Relaxed point defects in Zr2TiN (Immm)

Each is one defect in a periodic cell, named by the atoms that it adds and removes. Nearby atoms may have rearranged, and its site needn't be the most stable one. Unless it was free, the lattice is the bulk crystal's, which may come from another functional.

Cu in place of one Zr atom (CuN15Ti15Zr29), relaxed in r2SCAN:
60
Lattice="0 0 -9.9653 -8.3156 -6.1255 4.9826 -8.3156 6.1255 -4.9826" pbc="T T T"
Zr -11.634 2.04 -11.473
Zr -8.316 1.968 -11.474
Zr -4.997 2.04 -11.473
Ti -9.911 4.122 -10.064
Ti -6.72 4.122 -10.064
Ti -13.282 0 -9.928
Ti -9.982 0 -9.897
Ti -6.649 0 -9.897
Ti -3.35 0 -9.928
Ti 0 0 -9.886
N -13.303 2.045 -9.936
N -3.328 2.045 -9.936
N -9.976 2.055 -9.949
N -6.655 2.055 -9.949
Zr -11.632 2.093 -8.426
Zr -8.316 2.109 -8.43
Zr -4.999 2.093 -8.426
Cu 0 0 -7.004
Zr -9.975 -4.131 -6.472
Zr -6.656 -4.131 -6.472
Zr -13.315 0 -6.503
Zr -9.973 0 -6.519
Zr -6.658 0 -6.519
Zr -3.316 0 -6.503
Zr -9.975 4.131 -6.472
Zr -6.656 4.131 -6.472
Ti -8.316 -2.052 -4.99
Ti -11.626 -2.04 -4.994
Ti -5.005 -2.04 -4.994
N -14.937 0 -4.952
N -11.64 0 -4.988
N -8.316 0 -5.001
N -4.992 0 -4.988
N -1.694 0 -4.952
Ti -11.626 2.04 -4.994
Ti -5.005 2.04 -4.994
Ti -8.316 2.052 -4.99
N -8.316 -4.099 -4.941
N -8.316 4.099 -4.941
Zr -9.967 0 -3.469
Zr -6.664 0 -3.469
Zr 0 0 -3.531
Zr -9.975 -4.088 -3.425
Zr -6.656 -4.088 -3.425
Zr -13.274 0 -3.446
Zr -3.358 0 -3.446
Zr -9.975 4.088 -3.425
Zr -6.656 4.088 -3.425
Zr -11.634 -2.04 -1.507
Zr -8.316 -1.968 -1.509
Zr -4.997 -2.04 -1.507
Ti -9.911 -4.122 -0.098
Ti -6.72 -4.122 -0.098
N -9.976 -2.055 0.016
N -6.655 -2.055 0.016
N -13.303 -2.045 0.03
N -3.328 -2.045 0.03
Zr -11.632 -2.093 1.539
Zr -8.316 -2.109 1.535
Zr -4.999 -2.093 1.539

Cu in place of one Ti atom (CuN15Ti14Zr30), relaxed in r2SCAN:
60
Lattice="0 0 -9.9653 -8.3156 -6.1255 4.9826 -8.3156 6.1255 -4.9826" pbc="T T T"
Zr -8.316 2.048 -11.499
Zr -11.642 2.062 -11.486
Zr -4.989 2.062 -11.486
N -13.312 2.037 -9.965
N -9.973 2.043 -9.965
N -6.658 2.043 -9.965
N -3.319 2.037 -9.965
Ti -9.973 4.084 -9.965
Ti -6.658 4.084 -9.965
Zr -8.316 2.048 -8.431
Zr -11.642 2.062 -8.444
Zr -4.989 2.062 -8.444
Zr -9.966 -4.113 -6.495
Zr -6.665 -4.113 -6.495
Zr -13.315 0 -6.507
Zr -9.973 0 -6.511
Zr -6.659 0 -6.511
Zr -3.317 0 -6.507
Zr 0 0 -6.497
Zr -9.966 4.113 -6.495
Zr -6.665 4.113 -6.495
N -8.316 -4.121 -4.983
Ti -11.627 -2.044 -4.983
Ti -8.316 -2.034 -4.983
Ti -5.005 -2.044 -4.983
N -14.966 0 -4.983
N -11.639 0 -4.983
N -8.316 0 -4.983
N -4.992 0 -4.983
N -1.666 0 -4.983
Ti -11.627 2.044 -4.983
Ti -8.316 2.034 -4.983
Ti -5.005 2.044 -4.983
N -8.316 4.121 -4.983
Zr -9.966 -4.113 -3.47
Zr -6.665 -4.113 -3.47
Zr -13.315 0 -3.458
Zr -9.973 0 -3.454
Zr -6.659 0 -3.454
Zr -3.317 0 -3.458
Zr 0 0 -3.468
Zr -9.966 4.113 -3.47
Zr -6.665 4.113 -3.47
Zr -11.642 -2.062 -1.521
Zr -4.989 -2.062 -1.521
Zr -8.316 -2.048 -1.534
Ti -9.973 -4.084 0
Ti -6.658 -4.084 0
N -13.312 -2.037 0
N -9.973 -2.043 0
N -6.658 -2.043 0
N -3.319 -2.037 0
Ti -13.249 0 0
Ti -9.976 0 0
Ti -6.655 0 0
Ti -3.383 0 0
Cu 0 0 0
Zr -11.642 -2.062 1.521
Zr -4.989 -2.062 1.521
Zr -8.316 -2.048 1.534

Cu in place of one N atom (CuN14Ti15Zr30), relaxed in r2SCAN:
60
Lattice="0 0 -9.9653 -8.3156 -6.1255 4.9826 -8.3156 6.1255 -4.9826" pbc="T T T"
Ti -8.348 6.091 -14.896
Zr -11.621 1.995 -11.488
Zr -8.31 2.018 -11.482
Zr -4.987 2.018 -11.483
Zr -8.338 6.104 -11.49
Ti -10.044 4.066 -10.069
N -13.31 2.019 -9.996
N -6.648 2.114 -9.971
Ti -13.264 -0.035 -9.913
Ti -9.993 -0.006 -9.947
Ti -3.304 -0.006 -9.947
Ti -6.648 0.063 -9.923
N -9.976 2.029 -9.946
N -3.321 2.029 -9.946
Ti -6.648 4.16 -9.902
Zr -11.673 2.063 -8.439
Zr -8.311 2.103 -8.442
Zr -4.986 2.103 -8.442
Zr -9.943 0.031 -6.551
Zr -6.648 0.009 -6.569
Zr -3.354 0.031 -6.551
Zr -9.991 -4.131 -6.506
Zr -13.274 -0.021 -6.506
Zr -6.648 4.161 -6.494
Zr -9.978 3.997 -6.44
Ti -11.568 -2.059 -5.087
Ti -8.285 -2.064 -5.096
Ti -5.011 -2.064 -5.096
N -8.302 -4.107 -5.014
N -11.551 -0.015 -5.03
N -8.288 -0.013 -5.046
N -5.008 -0.013 -5.047
N -1.746 -0.015 -5.03
Ti -11.653 2.021 -4.959
Ti -8.28 2.035 -4.986
Ti -5.016 2.035 -4.986
N -8.303 4.054 -4.928
Cu -14.965 0.623 -4.105
Zr -9.939 -4.062 -3.457
Zr -6.649 -4.086 -3.503
Zr -9.888 -0.025 -3.489
Zr -6.648 0.023 -3.516
Zr -3.408 -0.025 -3.489
Zr -9.989 4.053 -3.421
Zr -6.648 4.109 -3.399
Zr -12.904 -0.219 -3.296
Zr -0.393 -0.22 -3.296
Zr -8.351 -1.928 -1.571
Zr -4.946 -1.928 -1.571
Zr -11.634 -2.129 -1.457
Ti -6.649 -3.855 -0.582
Ti -9.959 -4.105 0.024
N -9.953 -2.051 0.019
N -3.344 -2.05 0.019
N -6.648 -1.932 -0.048
N -13.309 -2.072 0.055
Zr -8.284 -2.085 1.493
Zr -5.013 -2.085 1.493
Zr -11.623 -2.072 1.562
Zr -6.648 -4.285 3.4

Hf in place of one Zr atom (HfN15Ti15Zr29), relaxed in r2SCAN:
60
Lattice="0 0 -9.9653 -8.3156 -6.1255 4.9826 -8.3156 6.1255 -4.9826" pbc="T T T"
Zr -11.638 2.044 -11.488
Zr -8.312 2.044 -11.488
Zr -4.984 2.043 -11.489
Ti -13.3 0.002 -9.964
Ti -9.975 0.002 -9.965
Ti -6.647 0.002 -9.964
Ti -3.323 0.002 -9.964
N -13.302 2.044 -9.964
N -9.975 2.043 -9.962
N -6.648 2.044 -9.964
N -3.321 2.045 -9.963
Ti -9.97 4.085 -9.966
Ti -6.652 4.085 -9.967
Zr -11.638 2.044 -8.44
Zr -8.311 2.042 -8.438
Zr -4.985 2.045 -8.44
Zr -9.972 -4.084 -6.503
Zr -6.651 -4.084 -6.503
Hf -16.626 0.002 -6.497
Zr -13.308 0.002 -6.509
Zr -9.976 0.002 -6.503
Zr -6.647 0.002 -6.504
Zr -3.316 0.002 -6.509
Zr -9.972 4.089 -6.503
Zr -6.651 4.089 -6.503
Ti -8.312 -6.123 -4.967
N -8.312 -4.081 -4.975
Ti -11.641 -2.039 -4.981
Ti -8.312 -2.039 -4.977
Ti -4.982 -2.039 -4.982
N -14.985 0.001 -4.999
N -11.641 0.002 -4.982
N -8.312 0.003 -4.981
N -4.981 0.002 -4.981
N -1.637 0.002 -5.002
Ti -11.641 2.044 -4.983
Ti -8.312 2.045 -4.978
Ti -4.982 2.044 -4.984
N -8.311 4.087 -4.975
Zr -9.975 -4.086 -3.452
Zr -6.648 -4.086 -3.451
Zr -13.313 0.003 -3.466
Zr -9.976 0.003 -3.456
Zr -6.647 0.003 -3.457
Zr -3.309 0.003 -3.465
Zr -9.975 4.091 -3.452
Zr -6.648 4.091 -3.451
Zr -11.638 -2.038 -1.523
Zr -8.312 -2.037 -1.523
Zr -4.984 -2.038 -1.524
Ti -9.97 -4.081 -0.003
Ti -6.653 -4.081 -0.003
N -13.302 -2.04 0.002
N -9.974 -2.04 0.002
N -6.649 -2.04 0
N -3.321 -2.04 0.002
Zr -8.312 -6.123 1.533
Zr -11.638 -2.04 1.525
Zr -8.311 -2.038 1.526
Zr -4.986 -2.041 1.525

Hf in place of one Ti atom (HfN15Ti14Zr30), relaxed in r2SCAN:
60
Lattice="0 0 -9.9653 -8.3156 -6.1255 4.9826 -8.3156 6.1255 -4.9826" pbc="T T T"
Zr -11.638 2.037 -11.488
Zr -8.312 2.024 -11.483
Zr -4.985 2.038 -11.488
Ti -13.32 0.003 -9.964
Ti -9.98 0.002 -9.964
Ti -6.642 0.002 -9.964
Ti -3.303 0.003 -9.964
N -13.295 2.048 -9.964
N -9.977 2.041 -9.964
N -6.645 2.04 -9.964
N -3.328 2.048 -9.964
Ti -9.97 4.081 -9.964
Ti -6.653 4.081 -9.964
Zr -11.638 2.037 -8.44
Zr -8.312 2.025 -8.445
Zr -4.985 2.038 -8.44
Zr -9.988 -4.034 -6.512
Zr -6.635 -4.034 -6.512
Zr -13.313 0.002 -6.508
Zr -9.984 0.002 -6.506
Zr -6.638 0.002 -6.506
Zr -3.31 0.002 -6.508
Zr -9.988 4.038 -6.512
Zr -6.635 4.038 -6.512
Hf -8.311 -6.123 -4.98
N -8.311 -3.992 -4.981
Ti -11.656 -2.034 -4.981
Ti -8.311 -2.004 -4.98
Ti -4.966 -2.034 -4.981
N -14.97 0.002 -4.981
N -11.65 0.002 -4.982
N -8.311 0.003 -4.98
N -4.973 0.002 -4.982
N -1.652 0.002 -4.981
Ti -11.656 2.039 -4.981
Ti -8.311 2.01 -4.98
Ti -4.967 2.039 -4.981
N -8.311 3.999 -4.981
Zr -9.988 -4.034 -3.45
Zr -6.635 -4.034 -3.451
Zr -13.313 0.002 -3.454
Zr -9.986 0.002 -3.457
Zr -6.637 0.002 -3.456
Zr -3.31 0.002 -3.454
Zr -9.988 4.039 -3.45
Zr -6.635 4.038 -3.451
Zr -8.312 -6.123 -1.528
Zr -11.638 -2.033 -1.523
Zr -8.311 -2.019 -1.518
Zr -4.985 -2.033 -1.523
Ti -9.97 -4.077 0.001
Ti -6.654 -4.077 0.001
N -13.295 -2.043 0.001
N -9.978 -2.036 0.001
N -6.645 -2.036 0.001
N -3.328 -2.044 0.001
Zr -8.311 -6.123 1.53
Zr -11.638 -2.033 1.525
Zr -8.312 -2.019 1.52
Zr -4.985 -2.033 1.526

Hf in place of one N atom (HfN14Ti15Zr30), relaxed in r2SCAN:
60
Lattice="0 0 -9.9653 -8.3156 -6.1255 4.9826 -8.3156 6.1255 -4.9826" pbc="T T T"
Ti -8.369 6.068 -14.809
Zr -11.659 1.929 -11.503
Zr -8.327 1.985 -11.469
Zr -4.969 1.986 -11.469
Zr -8.329 6.066 -11.47
Ti -10.096 4.032 -10.095
N -13.264 2.004 -9.957
N -6.648 2.123 -9.977
Ti -10.005 -0.014 -9.876
Ti -3.292 -0.015 -9.876
Ti -6.648 0.092 -9.872
N -9.996 2.011 -9.946
N -3.3 2.011 -9.946
Ti -6.648 4.166 -9.918
Ti -13.243 -0.057 -9.826
Zr -11.674 2.072 -8.408
Zr -8.32 2.125 -8.436
Zr -4.976 2.125 -8.436
Zr -8.686 5.739 -8.327
Zr -9.948 0.022 -6.569
Zr -6.648 0.008 -6.591
Zr -3.348 0.022 -6.569
Zr -9.952 -4.196 -6.521
Zr -13.283 -0.058 -6.486
Zr -6.648 4.148 -6.47
Zr -6.648 -4.219 -6.399
Zr -9.991 4.042 -6.437
Ti -11.515 -2.093 -5.111
Ti -8.319 -2.05 -5.091
Ti -4.977 -2.05 -5.091
N -8.291 -0.008 -5.07
N -5.005 -0.008 -5.07
N -8.348 -4.121 -4.974
N -11.549 -0.054 -5.044
N -1.748 -0.055 -5.044
Ti -11.718 1.985 -4.972
Ti -8.298 2.031 -5.008
Ti -4.999 2.031 -5.009
N -8.316 4.044 -4.905
Hf -14.964 1.036 -4.022
Zr -6.648 -3.97 -3.531
Zr -9.903 -0.014 -3.513
Zr -3.393 -0.014 -3.513
Zr -6.648 0.053 -3.544
Zr -9.938 -4.054 -3.425
Zr -10.023 3.992 -3.412
Zr -6.648 4.053 -3.405
Zr -12.926 -0.386 -3.344
Zr -8.381 -1.825 -1.593
Zr -4.916 -1.826 -1.592
Zr -11.622 -2.083 -1.455
Ti -6.651 -3.727 -0.855
N -6.649 -1.85 -0.124
Ti -9.893 -4.14 0.011
N -9.937 -2.067 0.021
N -3.36 -2.067 0.022
N -13.296 -2.082 0.077
Zr -8.245 -2.124 1.472
Zr -5.052 -2.124 1.472
Zr -11.589 -2.133 1.57

Rh in place of one Zr atom (N15RhTi15Zr29), relaxed in r2SCAN:
60
Lattice="0 0 -9.9653 -8.3156 -6.1255 4.9826 -8.3156 6.1255 -4.9826" pbc="T T T"
Zr -11.617 2.044 -11.491
Zr -8.312 1.955 -11.494
Zr -5.005 2.043 -11.491
Ti -9.888 4.114 -10.093
Ti -6.738 4.115 -10.095
Ti -13.277 0.002 -9.955
Ti -3.345 0.002 -9.953
N -13.296 2.041 -9.951
N -9.97 2.043 -9.962
N -6.654 2.043 -9.962
Ti -9.971 -0.015 -9.933
Ti -6.652 -0.015 -9.933
N -3.327 2.04 -9.949
Zr -8.312 6.112 -8.517
Zr -11.627 2.084 -8.443
Zr -8.312 2.102 -8.447
Zr -4.998 2.084 -8.443
Zr -9.983 -4.126 -6.495
Zr -6.641 -4.126 -6.498
Zr -13.297 0.014 -6.491
Zr -9.976 0.014 -6.515
Zr -6.649 0.015 -6.514
Zr -3.324 0.015 -6.49
Zr -9.972 4.101 -6.466
Zr -6.651 4.102 -6.468
Ti -8.31 -6.115 -4.962
N -8.311 -4.092 -4.981
Ti -11.616 -2.05 -4.998
Ti -8.312 -2.055 -5.014
Ti -5.007 -2.05 -4.999
N -11.636 -0.005 -4.984
N -8.312 -0.004 -5
N -4.989 -0.005 -4.984
Ti -11.61 2.041 -4.959
Ti -5.015 2.04 -4.96
N -14.929 -0.023 -4.947
N -1.698 -0.024 -4.942
Ti -8.312 2.052 -4.949
N -8.311 4.106 -4.937
Zr -9.97 -0.036 -3.465
Zr -6.655 -0.036 -3.465
Zr -9.95 -4.131 -3.421
Zr -6.671 -4.131 -3.422
Zr -13.265 -0.026 -3.437
Zr -3.361 -0.025 -3.436
Zr -6.668 4.149 -3.402
Zr -9.954 4.15 -3.401
Rh -8.3 -5.628 -1.749
Zr -11.641 -2.065 -1.509
Zr -8.311 -2.064 -1.521
Zr -4.98 -2.064 -1.509
Ti -9.931 -4.117 -0.058
Ti -6.689 -4.116 -0.058
N -9.975 -2.066 0.014
N -6.647 -2.065 0.015
N -13.313 -2.044 0.039
N -3.31 -2.044 0.041
Zr -11.635 -2.074 1.537
Zr -8.311 -2.098 1.534
Zr -4.988 -2.072 1.538

Rh in place of one Ti atom (N15RhTi14Zr30), relaxed in r2SCAN:
60
Lattice="0 0 -9.9653 -8.3156 -6.1255 4.9826 -8.3156 6.1255 -4.9826" pbc="T T T"
Zr -11.643 2.055 -11.485
Zr -8.311 2.054 -11.49
Zr -4.98 2.055 -11.485
Ti -13.271 0.002 -9.965
Ti -9.964 0.002 -9.964
Ti -6.659 0.002 -9.964
Ti -3.351 0.002 -9.965
N -13.319 2.044 -9.964
N -9.974 2.043 -9.964
N -6.648 2.043 -9.964
N -3.304 2.044 -9.964
Ti -9.975 4.088 -9.963
Ti -6.648 4.087 -9.963
Zr -11.643 2.054 -8.443
Zr -8.311 2.053 -8.438
Zr -4.98 2.054 -8.443
Zr -9.971 -4.121 -6.51
Zr -6.652 -4.121 -6.51
Zr -13.3 0.003 -6.497
Zr -9.967 0.002 -6.509
Zr -6.656 0.002 -6.509
Zr -3.323 0.002 -6.497
Zr -9.97 4.125 -6.51
Zr -6.652 4.126 -6.51
Rh -8.311 -6.123 -4.981
N -8.311 -4.059 -4.981
Ti -11.629 -2.041 -4.981
Ti -8.311 -2.041 -4.981
Ti -4.994 -2.041 -4.981
N -14.963 0.002 -4.98
N -11.623 0.002 -4.981
N -8.312 0.002 -4.981
N -4.999 0.002 -4.981
N -1.66 0.002 -4.981
Ti -11.629 2.046 -4.981
Ti -8.311 2.045 -4.981
Ti -4.994 2.046 -4.981
N -8.311 4.064 -4.981
Zr -9.971 -4.122 -3.452
Zr -6.653 -4.123 -3.452
Zr -13.299 0.002 -3.464
Zr -9.967 0.002 -3.453
Zr -6.656 0.002 -3.453
Zr -3.324 0.002 -3.464
Zr -9.97 4.127 -3.453
Zr -6.652 4.127 -3.453
Zr -8.311 -6.123 -1.519
Zr -11.643 -2.051 -1.52
Zr -4.98 -2.051 -1.52
Zr -8.311 -2.049 -1.525
Ti -9.974 -4.083 0.002
Ti -6.649 -4.083 0.002
N -13.319 -2.039 0.001
N -9.974 -2.038 0.001
N -6.648 -2.038 0.001
N -3.304 -2.039 0.001
Zr -8.311 -6.123 1.523
Zr -11.643 -2.05 1.522
Zr -8.311 -2.048 1.527
Zr -4.98 -2.05 1.522

Rh in place of one N atom (N14RhTi15Zr30), relaxed in r2SCAN:
60
Lattice="0 0 -9.9653 -8.3156 -6.1255 4.9826 -8.3156 6.1255 -4.9826" pbc="T T T"
Ti -8.348 6.079 -14.888
Zr -11.643 1.972 -11.511
Zr -8.313 2.009 -11.48
Zr -4.985 1.99 -11.485
Zr -8.336 6.08 -11.504
Ti -10.024 4.07 -10.054
N -13.287 2.002 -9.991
N -9.99 2.039 -9.968
N -6.647 2.115 -9.969
Ti -13.273 -0.052 -9.893
Ti -10.017 0.008 -9.925
Ti -3.312 -0.028 -9.93
Ti -6.659 0.077 -9.915
N -3.315 2.002 -9.948
Ti -6.643 4.151 -9.922
Zr -11.664 2.055 -8.437
Zr -8.324 2.1 -8.444
Zr -4.98 2.101 -8.444
Zr -9.957 0.036 -6.556
Zr -6.638 0.001 -6.578
Zr -9.977 -4.164 -6.505
Zr -6.647 -4.214 -6.498
Zr -13.293 -0.012 -6.474
Zr -3.337 0.005 -6.545
Zr -9.987 4.027 -6.46
Zr -6.66 4.085 -6.455
Ti -11.536 -2.098 -5.139
Ti -8.295 -2.06 -5.087
Ti -4.986 -2.063 -5.08
N -8.284 -0.016 -5.066
N -8.327 -4.112 -4.99
N -11.559 -0.056 -5.014
N -4.992 -0.023 -5.045
N -1.706 -0.005 -5.012
Ti -8.293 2.025 -4.998
Ti -5.003 2.018 -4.961
Ti -11.693 1.985 -4.934
N -8.329 4.044 -4.921
Rh -14.647 0.991 -4.018
Zr -6.644 -4.084 -3.519
Zr -9.884 -0.012 -3.509
Zr -6.64 0.027 -3.527
Zr -3.364 -0.03 -3.488
Zr -9.939 -4.06 -3.437
Zr -0.217 -0.15 -3.366
Zr -10.02 4.03 -3.43
Zr -6.666 4.092 -3.389
Zr -12.898 -0.43 -3.274
Zr -8.42 -1.853 -1.594
Zr -4.951 -1.919 -1.586
Zr -11.654 -2.135 -1.431
Ti -6.865 -3.787 -0.684
N -6.685 -1.895 -0.104
Ti -9.977 -4.09 -0.021
N -3.364 -2.082 0.003
N -9.982 -2.028 0.034
N -13.315 -2.087 0.096
Zr -8.298 -2.09 1.478
Zr -5.056 -2.103 1.458
Zr -11.626 -2.085 1.584

Sn in place of one Zr atom (N15SnTi15Zr29), relaxed in r2SCAN:
60
Lattice="0 0 -9.9653 -8.3156 -6.1255 4.9826 -8.3156 6.1255 -4.9826" pbc="T T T"
Zr -8.311 1.962 -11.49
Zr -11.613 2.069 -11.475
Zr -5.01 2.068 -11.475
N -13.288 2.05 -9.953
N -3.336 2.05 -9.953
N -9.967 2.055 -9.951
N -6.655 2.055 -9.952
Ti -9.914 4.128 -10.025
Ti -6.709 4.128 -10.026
Ti -9.984 0.002 -9.931
Ti -6.638 0.002 -9.931
Zr -11.629 2.071 -8.428
Zr -8.311 2.074 -8.439
Zr -4.995 2.071 -8.429
Zr -9.984 -4.081 -6.486
Zr -6.64 -4.081 -6.486
Zr -13.342 0.003 -6.479
Zr -9.964 0.003 -6.511
Zr -6.658 0.003 -6.511
Zr -3.281 0.003 -6.479
Zr -9.984 4.085 -6.485
Zr -6.64 4.085 -6.486
N -8.311 -4.083 -4.977
Ti -11.631 -2.034 -4.997
Ti -8.312 -2.046 -4.974
Ti -4.992 -2.034 -4.996
N -11.631 0.002 -4.985
N -8.311 0.002 -4.996
N -4.991 0.002 -4.985
Ti -11.631 2.038 -4.997
Ti -4.991 2.038 -4.996
Ti -8.312 2.05 -4.974
N -8.311 4.088 -4.978
N -14.875 0.003 -4.793
N -1.748 0.003 -4.794
Zr -16.627 0.002 -3.467
Zr -9.958 0.002 -3.459
Zr -6.666 0.002 -3.46
Zr -10.001 -4.094 -3.448
Zr -6.622 -4.094 -3.448
Zr -13.23 0.002 -3.41
Zr -3.392 0.001 -3.41
Zr -10.001 4.099 -3.446
Zr -6.623 4.099 -3.446
Sn -8.312 -6.121 -2.014
Zr -11.614 -2.064 -1.509
Zr -5.008 -2.064 -1.509
Zr -8.311 -1.959 -1.525
Ti -9.916 -4.123 -0.058
Ti -6.707 -4.122 -0.059
N -9.968 -2.051 0.014
N -6.655 -2.051 0.013
N -13.288 -2.045 0.013
N -3.335 -2.045 0.014
Ti -13.27 0.002 -0.006
Ti -3.352 0.002 -0.007
Zr -11.629 -2.066 1.538
Zr -8.311 -2.068 1.527
Zr -4.995 -2.066 1.537
Ti -8.312 -6.123 4.929

Sn in place of one Ti atom (N15SnTi14Zr30), relaxed in r2SCAN:
60
Lattice="0 0 -9.9653 -8.3156 -6.1255 4.9826 -8.3156 6.1255 -4.9826" pbc="T T T"
Zr -11.652 2.036 -11.488
Zr -8.316 2.021 -11.486
Zr -4.979 2.036 -11.488
N -13.311 2.046 -9.965
N -9.986 2.038 -9.965
N -6.645 2.038 -9.965
N -3.32 2.046 -9.965
Ti -9.972 4.079 -9.965
Ti -6.659 4.079 -9.965
Zr -11.652 2.036 -8.443
Zr -8.316 2.021 -8.445
Zr -4.979 2.036 -8.443
Zr -9.984 -4.034 -6.513
Zr -6.647 -4.034 -6.513
Zr -13.32 0 -6.505
Zr -9.992 0 -6.513
Zr -6.639 0 -6.513
Zr -3.311 0 -6.505
Zr 0 0 -6.538
Zr -9.984 4.034 -6.513
Zr -6.647 4.034 -6.513
N -8.316 -3.898 -4.983
Ti -11.653 -2.037 -4.983
Ti -8.316 -1.968 -4.983
Ti -4.978 -2.037 -4.983
N -14.995 0 -4.983
N -11.656 0 -4.983
N -8.316 0 -4.983
N -4.976 0 -4.983
N -1.636 0 -4.983
Ti -11.653 2.037 -4.983
Ti -8.316 1.968 -4.983
Ti -4.978 2.037 -4.983
N -8.316 3.898 -4.983
Zr -9.984 -4.034 -3.453
Zr -6.647 -4.034 -3.453
Zr -13.32 0 -3.46
Zr -9.992 0 -3.452
Zr -6.639 0 -3.452
Zr -3.311 0 -3.46
Zr -9.984 4.034 -3.453
Zr -6.647 4.034 -3.453
Zr 0 0 -3.427
Zr -11.652 -2.036 -1.522
Zr -8.316 -2.021 -1.521
Zr -4.979 -2.036 -1.522
Ti -9.972 -4.079 0
Ti -6.659 -4.079 0
N -13.311 -2.046 0
N -9.986 -2.038 0
N -6.645 -2.038 0
N -3.32 -2.046 0
Ti -13.346 0 0
Ti -9.986 0 0
Ti -6.645 0 0
Ti -3.285 0 0
Sn 0 0 0
Zr -11.652 -2.036 1.522
Zr -8.316 -2.021 1.521
Zr -4.979 -2.036 1.522

Sn in place of one N atom (N14SnTi15Zr30), relaxed in r2SCAN:
60
Lattice="0 0 -9.9653 -8.3156 -6.1255 4.9826 -8.3156 6.1255 -4.9826" pbc="T T T"
Zr -8.347 2.011 -11.525
Zr -4.95 2.011 -11.525
Zr -11.64 2.195 -11.444
Ti -6.648 3.936 -10.233
Ti -13.244 0.002 -9.962
Ti -0.052 0.002 -9.962
N -9.977 2.035 -9.955
N -6.648 1.982 -10.012
N -3.319 2.035 -9.955
N -13.332 2.051 -9.958
Ti -10.039 4.086 -9.952
Zr -8.315 2.022 -8.486
Zr -4.982 2.022 -8.486
Zr -11.659 2.028 -8.43
Zr -9.913 0.003 -6.552
Zr -6.648 0.001 -6.575
Zr -3.383 0.003 -6.552
Zr -6.648 4.232 -6.573
Zr -9.972 -3.93 -6.462
Zr -13.22 0.002 -6.478
Zr -0.077 0.002 -6.478
Zr -9.97 3.931 -6.459
N -8.259 0.002 -5.066
N -5.038 0.002 -5.066
N -8.28 -4.075 -4.975
Ti -8.241 -2.055 -5.029
Ti -5.056 -2.055 -5.029
Ti -11.573 -2.04 -4.969
N -11.471 0.002 -5.031
N -1.826 0.002 -5.031
Ti -11.571 2.044 -4.964
Ti -8.239 2.06 -5.025
Ti -5.057 2.06 -5.025
N -8.279 4.079 -4.974
Sn -14.964 0.017 -3.988
Zr -9.775 0.001 -3.48
Zr -6.648 0.003 -3.505
Zr -3.522 0.001 -3.48
Zr -9.953 -4.097 -3.447
Zr -6.648 -4.142 -3.434
Zr -9.953 4.103 -3.446
Zr -6.648 4.149 -3.432
Zr -12.562 -0.003 -3.125
Zr -0.735 -0.003 -3.124
Zr -8.347 -2.004 -1.561
Zr -4.949 -2.004 -1.561
Zr -11.642 -2.195 -1.476
Ti -6.648 -3.926 -0.298
Ti -10.053 0.002 -0.101
Ti -3.244 0.002 -0.101
Ti -10.041 -4.082 0.018
N -13.333 -2.047 0.009
N -9.977 -2.031 0.009
N -6.648 -1.975 -0.046
N -3.319 -2.031 0.009
Ti -6.648 0.003 -0.049
Zr -11.659 -2.023 1.536
Zr -8.316 -2.019 1.478
Zr -4.981 -2.019 1.478
Zr -6.648 -4.225 3.395

Cr in place of one Zr atom (CrN15Ti15Zr29, net moment 2.1 μB), relaxed in r2SCAN:
60
Lattice="0 0 -9.9653 -8.3156 -6.1255 4.9826 -8.3156 6.1255 -4.9826" pbc="T T T"
Zr -11.637 2.04 -11.488
Zr -8.316 2.001 -11.485
Zr -4.994 2.04 -11.488
Ti -13.292 0 -9.955
Ti -3.339 0 -9.955
N -13.309 2.043 -9.955
N -9.98 2.044 -9.956
N -6.651 2.044 -9.956
N -3.322 2.043 -9.955
Ti -9.931 4.093 -10.026
Ti -6.7 4.093 -10.026
Ti -9.983 0 -9.933
Ti -6.648 0 -9.933
Ti 0 0 -9.934
Zr -11.641 2.066 -8.437
Zr -8.316 2.074 -8.434
Zr -4.99 2.066 -8.437
Zr -9.974 -4.107 -6.492
Zr -6.657 -4.107 -6.492
Zr -13.327 0 -6.511
Zr -9.983 0 -6.51
Zr -6.649 0 -6.51
Zr -3.304 0 -6.511
Cr 0 0 -6.499
Zr -9.974 4.107 -6.492
Zr -6.657 4.107 -6.492
Ti -11.641 -2.04 -4.99
Ti -8.316 -2.049 -4.981
Ti -4.99 -2.04 -4.99
N -15.015 0 -5.034
N -11.652 0 -4.988
N -8.316 0 -4.995
N -4.979 0 -4.988
N -1.616 0 -5.034
Ti -11.641 2.04 -4.99
Ti -8.316 2.049 -4.981
Ti -4.99 2.04 -4.99
N -8.316 -4.094 -4.947
N -8.316 4.094 -4.947
Zr -13.323 0 -3.473
Zr -9.978 0 -3.466
Zr -6.653 0 -3.466
Zr -3.308 0 -3.473
Zr 0 0 -3.488
Zr -9.98 -4.107 -3.433
Zr -6.651 -4.107 -3.433
Zr -9.98 4.107 -3.433
Zr -6.651 4.107 -3.433
Zr -11.637 -2.04 -1.523
Zr -8.316 -2.001 -1.52
Zr -4.994 -2.04 -1.523
Ti -9.931 -4.093 -0.061
Ti -6.7 -4.093 -0.061
N -13.309 -2.043 0.011
N -9.98 -2.044 0.01
N -6.651 -2.044 0.01
N -3.322 -2.043 0.011
Zr -11.641 -2.066 1.528
Zr -8.316 -2.074 1.532
Zr -4.99 -2.066 1.528
